Relaxed structures: Pnma Ca2Sn(101) on P-3m1 La2O2Se(01-11)

2 cells of Ca2Sn(101) on 4 of La2O2Se(01-11), with [010] along [10-1-1]; the film is strained by +4.5% and −0.4% in the plane and −0.8% along its normal. The learned potential PET-MAD placed the film on the substrate, for up to three pairs of terminations. DFT then relaxed up to 6 Å on each side of the interface, with the rest of the substrate held and the rest of the film rigid, and the same atoms of each slab alone.

The interface (64 Ca, 48 La, 48 O, 24 Se and 32 Sn atoms), relaxed in r2SCAN+rVV10:
216
Lattice="6.111 7.9754 0 -10.185 7.9754 0 0 0 56" pbc="T T F"
O -4.077 3.3 7.418
O -0.003 3.3 7.418
O -6.114 11.276 7.418
O -2.04 11.276 7.418
La -2.043 2.239 7.942
Se -6.113 7.755 7.903
Se -2.039 7.755 7.903
Se 2.035 7.755 7.903
La -8.154 10.214 7.942
La -4.08 10.214 7.942
La -0.006 10.214 7.942
Se -4.076 15.73 7.903
La -4.076 5.404 8.328
La -0.002 5.404 8.328
La 4.072 5.403 8.328
La -2.039 13.379 8.328
O -2.038 4.385 9.096
O 2.037 4.385 9.096
O -4.074 12.36 9.096
O 0 12.36 9.096
O -2.039 1.717 10.286
O -8.15 9.692 10.286
O -4.076 9.692 10.286
O -0.002 9.692 10.286
La -0.004 0.635 11.039
La -6.115 8.611 11.039
La -2.041 8.611 11.039
La 2.033 8.611 11.039
Se -4.076 6.25 11.233
Se -0.002 6.25 11.233
Se 4.072 6.25 11.233
Se -2.039 14.226 11.233
La -2.038 3.863 11.4
La 2.036 3.863 11.4
La -4.075 11.839 11.4
La -0.001 11.839 11.4
O 0 2.789 12.124
O -6.111 10.764 12.124
O -2.037 10.764 12.124
O 2.037 10.764 12.124
O 0 0.161 13.45
O -6.111 8.137 13.45
O -2.037 8.137 13.45
O 2.037 8.137 13.45
La -8.148 7.051 14.226
La -4.074 7.051 14.226
La 0 7.051 14.226
La 4.074 7.051 14.226
Se -2.037 4.683 14.369
Se 2.037 4.683 14.369
Se -4.074 12.658 14.369
Se 0 12.658 14.369
La 0 2.314 14.512
La -6.111 10.289 14.512
La -2.037 10.289 14.512
La 2.037 10.289 14.512
O -8.148 9.204 15.288
O -4.074 9.204 15.288
O 0 9.204 15.288
O 4.074 9.204 15.288
O -8.148 6.576 16.615
O -4.074 6.576 16.615
O 0 6.576 16.615
O 4.074 6.576 16.615
La -6.111 5.49 17.39
La -2.037 5.49 17.39
La 2.037 5.49 17.39
La -4.074 13.466 17.39
Se 0 3.122 17.534
Se -6.111 11.097 17.534
Se -2.037 11.097 17.534
Se 2.037 11.097 17.534
La -8.148 8.728 17.677
La -4.074 8.728 17.677
La 0 8.728 17.677
La 4.074 8.728 17.677
O -6.111 7.643 18.452
O -2.037 7.643 18.452
O 2.037 7.643 18.452
O -4.074 15.618 18.452
O -6.152 5.015 19.765
O -2.093 5.016 19.752
O 2.082 4.991 19.768
O -4.037 12.996 19.763
La -6.113 11.902 20.531
La -2.037 11.865 20.521
La -4.092 3.934 20.573
La -0.001 3.95 20.579
Se -1.995 1.584 20.689
Se -4.103 9.493 20.681
Se -0.039 9.497 20.703
La -6.172 7.154 20.843
La 2.077 7.189 20.804
Se -8.133 9.53 20.784
La -4.032 15.155 20.844
La -2.075 7.061 20.923
O 0.055 6.157 21.448
O -4.253 6.116 21.637
O 4.19 6.088 21.606
O -2.053 14.029 21.704
O -2.075 4.803 22.921
O -2.146 11.338 22.851
O 1.795 11.333 22.903
O -6.096 11.423 22.902
O 0.237 3.438 22.957
La -2.057 2.541 23.535
La -4.118 10.246 23.56
Se 2.157 7.942 23.7
La -0.009 10.183 23.731
La 0.005 5.689 23.82
La -4.06 5.448 23.935
La 4.195 5.663 23.938
La -8.086 10.524 23.92
La -2.126 13.369 24.002
Se 0.086 0.161 24.224
Se -2.188 8.022 24.21
Se -6.079 7.843 24.511
O 2.182 4.808 24.671
O -4.097 12.192 24.824
O -0.302 12.294 24.869
Sn 1.814 9.498 26.645
Sn -1.381 5.108 26.654
Ca 2.119 5.661 26.765
Ca -0.792 1.612 26.862
Ca -3.917 7.544 26.921
Ca -7.887 7.613 26.97
Ca -4.7 11.646 26.979
Ca -0.522 11.645 27.022
Sn -7.744 10.557 27.746
Ca -0.467 7.902 27.845
Sn -4.763 14.515 27.94
Ca -3.449 3.903 28.392
Sn -2.773 9.83 29.059
Ca 0.126 4.201 29.239
Sn -5.824 5.928 29.233
Ca 3.084 8.268 29.184
Ca -5.816 9.052 29.82
Ca -2.726 12.963 29.84
Ca -6.502 12.725 30.336
Ca -9.563 8.635 30.371
Ca -2.693 6.686 30.577
Ca 0.258 10.4 30.553
Sn 0.886 6.797 30.739
Sn -1.972 2.678 30.906
Sn -7.258 10.089 32.434
Sn -4.203 14.077 32.434
Ca -6.589 6.366 32.57
Ca -3.534 10.353 32.57
Ca 0.23 4.231 32.848
Ca 3.285 8.219 32.848
Ca -3.557 3.992 33.24
Ca -0.501 7.98 33.24
Sn -3.527 7.145 33.809
Sn -0.472 11.133 33.809
Ca -9.473 8.629 34.109
Ca -6.417 12.616 34.109
Ca -5.835 8.967 35.121
Ca -2.78 12.954 35.121
Sn -1.595 2.469 35.42
Sn 1.46 6.456 35.42
Ca -1.567 5.622 35.986
Ca 1.489 9.61 35.986
Ca -5.354 5.392 36.38
Ca -2.298 9.379 36.38
Ca 1.464 3.246 36.659
Ca 4.519 7.233 36.659
Sn -8.051 7.502 36.795
Sn -4.995 11.49 36.795
Sn -3.106 6.838 38.471
Sn -0.051 10.825 38.471
Ca -2.437 3.114 38.607
Ca 0.618 7.102 38.607
Ca -5.803 8.956 38.885
Ca -2.748 12.943 38.885
Ca -9.59 8.716 39.276
Ca -6.534 12.704 39.276
Sn 0.625 3.894 39.845
Sn 3.68 7.882 39.845
Ca -5.321 5.378 40.146
Ca -2.265 9.365 40.146
Ca -1.683 5.715 41.158
Ca 1.373 9.703 41.158
Sn -7.628 7.193 41.457
Sn -4.573 11.18 41.457
Ca -7.6 10.346 42.023
Ca -4.544 14.334 42.023
Ca -1.202 2.14 42.417
Ca 1.854 6.128 42.417
Ca -4.569 7.97 42.696
Ca -1.513 11.957 42.696
Sn -3.899 4.251 42.831
Sn -0.843 8.239 42.831
Sn 1.047 3.589 44.407
Sn 4.102 7.577 44.407
Ca -8.511 7.871 44.658
Ca -5.456 11.858 44.658
Ca -1.588 5.636 44.923
Ca 1.467 9.623 44.923
Ca -5.35 5.393 45.417
Ca -2.294 9.38 45.417
Ca -1.143 2.103 46.078
Ca 1.912 6.091 46.078
Sn -5.347 8.573 46.088
Sn -2.291 12.561 46.088
Ca -7.764 10.473 47.111
Ca -4.708 14.461 47.111
Sn -3.376 3.87 47.508
Sn -0.32 7.857 47.508
Ca -3.216 6.919 48.133
Ca -0.16 10.907 48.133
Ca -7.46 7.052 48.212
Ca -4.404 11.04 48.212
Sn 0.236 1.006 48.623
Sn 3.291 4.994 48.623
Ca -0.089 4.457 48.665
Ca 2.966 8.445 48.665

The strained slab of Pnma Ca2Sn(101) alone (64 Ca and 32 Sn atoms), relaxed in r2SCAN+rVV10:
96
Lattice="6.111 7.9754 0 -10.185 7.9754 0 0 0 35.84" pbc="T T F"
Ca -0.978 1.854 6.86
Sn -1.304 5.295 6.926
Ca 2.078 5.842 6.86
Sn 1.752 9.282 6.926
Ca -3.793 7.226 7.369
Ca -8.027 7.345 7.42
Ca -0.737 11.213 7.369
Ca -4.972 11.333 7.42
Sn -7.871 10.394 8.029
Sn -4.815 14.382 8.029
Ca -3.478 3.798 8.432
Ca -0.422 7.786 8.432
Ca 0.089 4.196 9.455
Sn -5.908 5.704 9.451
Ca 3.144 8.184 9.455
Sn -2.852 9.691 9.451
Ca -5.893 8.873 10.123
Ca -2.838 12.861 10.123
Ca -9.645 8.631 10.633
Ca -6.59 12.618 10.633
Ca -2.727 6.398 10.881
Ca 0.328 10.386 10.881
Sn -2.075 2.691 11.147
Sn 0.981 6.678 11.147
Sn -7.336 10.014 12.718
Sn -4.281 14.002 12.718
Ca -6.667 6.291 12.854
Ca -3.612 10.278 12.854
Ca 0.152 4.156 13.131
Ca 3.207 8.144 13.131
Ca -3.635 3.917 13.523
Ca -0.579 7.905 13.523
Sn -3.605 7.07 14.092
Sn -0.55 11.058 14.092
Ca -9.551 8.554 14.393
Ca -6.495 12.541 14.393
Ca -5.913 8.892 15.404
Ca -2.857 12.879 15.404
Sn -1.673 2.393 15.704
Sn 1.382 6.381 15.704
Ca -1.645 5.547 16.27
Ca 1.411 9.534 16.27
Ca -5.432 5.316 16.664
Ca -2.376 9.304 16.664
Ca 1.386 3.171 16.943
Ca 4.442 7.158 16.943
Sn -8.129 7.427 17.078
Sn -5.073 11.415 17.078
Sn -3.184 6.763 18.755
Sn -0.129 10.75 18.755
Ca -2.515 3.039 18.89
Ca 0.54 7.027 18.89
Ca -5.881 8.88 19.168
Ca -2.826 12.868 19.168
Ca -9.668 8.641 19.56
Ca -6.612 12.629 19.56
Sn 0.547 3.819 20.129
Sn 3.602 7.807 20.129
Ca -5.399 5.302 20.429
Ca -2.343 9.29 20.429
Ca -1.761 5.64 21.441
Ca 1.295 9.628 21.441
Sn -7.706 7.117 21.741
Sn -4.651 11.105 21.741
Ca -7.678 10.271 22.307
Ca -4.622 14.258 22.307
Ca -1.28 2.065 22.701
Ca 1.776 6.053 22.701
Ca -4.647 7.895 22.979
Ca -1.591 11.882 22.979
Sn -3.977 4.176 23.115
Sn -0.921 8.164 23.115
Sn 0.969 3.514 24.69
Sn 4.024 7.502 24.69
Ca -8.589 7.796 24.941
Ca -5.534 11.783 24.941
Ca -1.666 5.561 25.207
Ca 1.389 9.548 25.207
Ca -5.428 5.318 25.701
Ca -2.372 9.305 25.701
Ca -1.221 2.028 26.362
Ca 1.835 6.016 26.362
Sn -5.425 8.498 26.371
Sn -2.369 12.486 26.371
Ca -7.842 10.398 27.395
Ca -4.786 14.386 27.395
Sn -3.453 3.795 27.791
Sn -0.398 7.782 27.791
Ca -3.294 6.844 28.417
Ca -0.238 10.832 28.417
Ca -7.538 6.977 28.495
Ca -4.482 10.965 28.495
Sn 0.158 0.931 28.907
Ca -0.167 4.382 28.949
Sn 3.213 4.919 28.907
Ca 2.888 8.37 28.949
